Relaxed structures: Fm-3m Co2MnAl(100) on Fm-3m Cu(100)

2 cells of Co2MnAl(100) on 5 of Cu(100), with [010] along [01-3]; the film is strained by +0.0% and +0.0% in the plane and +0.0% along its normal. The learned potential PET-MAD placed the film on the substrate, for up to three pairs of terminations. DFT then relaxed up to 6 Å on each side of the interface, with the rest of the substrate held and the rest of the film rigid, and the same atoms of each slab alone.

The interface (10 Al, 20 Co, 35 Cu and 10 Mn atoms), relaxed in r2SCAN+rVV10:
75
Lattice="2.5239 5.0479 0 -5.0479 2.5239 0 0 0 38.4" pbc="T T F"
Cu -2.524 2.523 6.556
Cu 0 2.523 6.556
Cu -2.524 5.047 6.556
Cu 0 5.047 6.556
Cu -2.524 7.57 6.556
Cu -1.263 1.261 8.274
Cu -3.787 3.784 8.274
Cu -1.263 3.784 8.274
Cu 1.261 3.784 8.274
Cu -1.263 6.308 8.274
Cu 0.001 0.001 10.051
Cu -2.523 2.525 10.051
Cu 0.001 2.525 10.051
Cu -2.523 5.049 10.051
Cu 0.001 5.049 10.051
Cu -1.262 1.262 11.805
Cu -3.786 3.786 11.805
Cu -1.262 3.786 11.805
Cu 1.262 3.786 11.805
Cu -1.262 6.31 11.805
Cu 0 0 13.611
Cu -2.53 2.54 13.567
Cu -0.017 2.518 13.569
Cu 0.005 5.03 13.568
Cu -2.507 5.053 13.566
Cu -1.317 1.3 15.326
Cu 1.224 3.733 15.328
Cu -3.743 3.839 15.327
Cu -1.211 6.267 15.328
Cu -1.264 3.785 15.411
Cu 0.001 0.004 16.81
Cu -0.077 2.419 17.183
Cu -2.632 2.593 17.192
Cu 0.107 4.963 17.194
Cu -2.445 5.158 17.204
Mn -1.277 3.763 19.128
Mn 2.5 5.023 19.183
Al 1.243 2.496 19.257
Al -0.023 6.29 19.257
Co -0.644 1.879 20.605
Co -3.164 3.125 20.605
Co 0.601 4.4 20.604
Co -1.921 5.645 20.603
Mn 1.242 2.5 22.037
Al -1.282 3.762 22.042
Al 2.504 5.024 22.037
Mn -0.02 6.286 22.037
Co -0.652 1.867 23.446
Co -3.177 3.132 23.446
Co 0.613 4.393 23.447
Co -1.912 5.657 23.446
Al 1.242 2.5 24.865
Mn -1.282 3.762 24.865
Mn 2.504 5.024 24.865
Al -0.02 6.286 24.865
Co -0.651 1.869 26.277
Co -3.175 3.131 26.277
Co 0.611 4.393 26.277
Co -1.913 5.655 26.277
Mn 1.242 2.5 27.689
Al -1.282 3.762 27.689
Al 2.504 5.024 27.689
Mn -0.02 6.286 27.689
Co -0.651 1.869 29.101
Co -3.175 3.131 29.101
Co 0.611 4.393 29.101
Co -1.913 5.655 29.101
Al 1.242 2.5 30.513
Mn -1.282 3.762 30.513
Mn 2.504 5.024 30.513
Al -0.02 6.286 30.513
Co -0.651 1.869 31.925
Co -3.175 3.131 31.925
Co 0.611 4.393 31.925
Co -1.913 5.655 31.925

The strained slab of Fm-3m Co2MnAl(100) alone (10 Al, 20 Co and 10 Mn atoms), relaxed in r2SCAN+rVV10:
40
Lattice="2.5239 5.0479 0 -5.0479 2.5239 0 0 0 25.92" pbc="T T F"
Mn -1.283 3.761 6.557
Mn 2.503 5.023 6.557
Al 1.241 2.499 6.674
Al -0.021 6.285 6.674
Co -0.652 1.868 7.97
Co -3.176 3.13 7.97
Co 0.61 4.392 7.97
Co -1.914 5.654 7.97
Mn 1.241 2.499 9.436
Al -1.283 3.761 9.421
Al 2.503 5.023 9.421
Mn -0.021 6.285 9.436
Co -0.652 1.868 10.832
Co -3.176 3.13 10.832
Co 0.61 4.392 10.832
Co -1.914 5.654 10.832
Al 1.241 2.499 12.254
Mn -1.283 3.761 12.254
Mn 2.503 5.023 12.254
Al -0.021 6.285 12.254
Co -0.652 1.868 13.666
Co -3.176 3.13 13.666
Co 0.61 4.392 13.666
Co -1.914 5.654 13.666
Mn 1.241 2.499 15.078
Al -1.283 3.761 15.078
Al 2.503 5.023 15.078
Mn -0.021 6.285 15.078
Co -0.652 1.868 16.49
Co -3.176 3.13 16.49
Co 0.61 4.392 16.49
Co -1.914 5.654 16.49
Al 1.241 2.499 17.902
Mn -1.283 3.761 17.902
Mn 2.503 5.023 17.902
Al -0.021 6.285 17.902
Co -0.652 1.868 19.314
Co -3.176 3.13 19.314
Co 0.61 4.392 19.314
Co -1.914 5.654 19.314

The interface (10 Al, 20 Co, 35 Cu and 10 Mn atoms), relaxed in r2SCAN+rVV10:
75
Lattice="2.5239 5.0479 0 -5.0479 2.5239 0 0 0 38.4" pbc="T T F"
Cu -2.524 2.523 6.594
Cu 0 2.523 6.594
Cu -2.524 5.047 6.594
Cu 0 5.047 6.594
Cu -2.524 7.57 6.594
Cu -1.263 1.261 8.312
Cu -3.787 3.784 8.312
Cu -1.263 3.784 8.312
Cu 1.261 3.784 8.312
Cu -1.263 6.308 8.312
Cu 0.001 0.001 10.09
Cu -2.523 2.525 10.09
Cu 0.001 2.525 10.09
Cu -2.523 5.049 10.09
Cu 0.001 5.049 10.09
Cu -1.262 1.262 11.844
Cu -3.786 3.786 11.844
Cu -1.262 3.786 11.844
Cu 1.262 3.786 11.844
Cu -1.262 6.31 11.844
Cu -2.52 2.527 13.632
Cu -0.008 2.525 13.638
Cu 2.522 5.046 13.634
Cu -2.528 5.057 13.638
Cu -0.006 5.052 13.605
Cu -1.284 1.235 15.413
Cu -3.783 3.781 15.395
Cu -1.257 3.825 15.415
Cu 1.22 3.811 15.407
Cu -1.234 6.309 15.418
Cu -0.052 2.425 17.14
Cu -2.439 2.637 17.19
Cu -2.64 5.133 17.151
Cu -2.44 7.52 17.168
Cu -0.028 5.054 17.311
Co -0.908 0.895 19.064
Co 0.797 3.401 19.082
Co -1.712 4.242 19.091
Co -0.903 6.719 19.069
Mn -3.839 3.813 20.648
Al -1.309 2.555 20.772
Mn -0.043 5.08 20.801
Al -2.575 6.34 20.772
Co -0.671 0.68 22.148
Co -3.222 1.932 22.146
Co 0.599 3.176 22.145
Co -1.951 4.429 22.141
Mn -1.312 2.555 23.573
Al -3.834 3.818 23.58
Al -0.051 5.079 23.576
Mn -2.574 6.341 23.573
Co -0.681 0.663 24.99
Co -3.205 1.925 24.99
Co 0.581 3.187 24.99
Co -1.943 4.449 24.99
Al -1.312 2.556 26.402
Mn -3.836 3.818 26.402
Mn -0.05 5.08 26.402
Al -2.574 6.342 26.402
Co -0.681 0.663 27.814
Co -3.205 1.925 27.814
Co 0.581 3.187 27.814
Co -1.943 4.449 27.814
Mn -1.312 2.556 29.226
Al -3.836 3.818 29.226
Al -0.05 5.08 29.226
Mn -2.574 6.342 29.226
Co -0.681 0.663 30.638
Co -3.205 1.925 30.638
Co 0.581 3.187 30.638
Co -1.943 4.449 30.638
Al -1.312 2.556 32.05
Mn -3.836 3.818 32.05
Mn -0.05 5.08 32.05
Al -2.574 6.342 32.05

The strained slab of Fm-3m Co2MnAl(100) alone (10 Al, 20 Co and 10 Mn atoms), relaxed in r2SCAN+rVV10:
40
Lattice="2.5239 5.0479 0 -5.0479 2.5239 0 0 0 25.92" pbc="T T F"
Co -0.787 0.743 6.439
Co -3.311 2.004 6.439
Co 0.475 3.266 6.439
Co -2.049 4.529 6.439
Al -1.418 2.635 7.995
Mn -3.942 3.897 8.005
Mn -0.156 5.159 8.005
Al -2.68 6.421 7.996
Co -0.787 0.742 9.423
Co -3.311 2.004 9.423
Co 0.475 3.267 9.423
Co -2.049 4.528 9.423
Mn -1.418 2.635 10.828
Al -3.942 3.897 10.842
Al -0.156 5.159 10.842
Mn -2.68 6.421 10.828
Co -0.787 0.742 12.254
Co -3.311 2.004 12.254
Co 0.475 3.267 12.254
Co -2.049 4.528 12.254
Al -1.418 2.635 13.666
Mn -3.942 3.897 13.666
Mn -0.156 5.159 13.666
Al -2.68 6.421 13.666
Co -0.787 0.742 15.078
Co -3.311 2.004 15.078
Co 0.475 3.267 15.078
Co -2.049 4.528 15.078
Mn -1.418 2.635 16.49
Al -3.942 3.897 16.49
Al -0.156 5.159 16.49
Mn -2.68 6.421 16.49
Co -0.787 0.742 17.902
Co -3.311 2.004 17.902
Co 0.475 3.267 17.902
Co -2.049 4.528 17.902
Al -1.418 2.635 19.314
Mn -3.942 3.897 19.314
Mn -0.156 5.159 19.314
Al -2.68 6.421 19.314
